Relaxed surfaces of Hf2Si3As (Amm2)

Miller indices refer to the conventional cell with roughly a = 3.6 Å, b = 3.7 Å, c = 15.0 Å. A slab's termination, or an adsorbate's site, needn't be the most stable one. Unless it was free, the lattice is the bulk crystal's, which may come from another functional.

A (001) slab (2 As, 4 Hf and 6 Si atoms), relaxed in r2SCAN with the first 4 atoms held:
12
Lattice="3.6226 0 0 0 3.678 0 0 0 28.332" pbc="T T F"
Hf 1.811 0 12.644
Si 0 1.839 13.221
As 1.811 1.839 15.111
Hf 0 0 16.051
As 1.811 0 7.535
Hf 0 1.839 8.398
Si 0 0 10.519
Si 1.811 1.839 10.531
Si 0 1.839 18.141
Si 1.811 0 18.15
Hf 1.811 1.839 20.246
Si 0 0 20.837
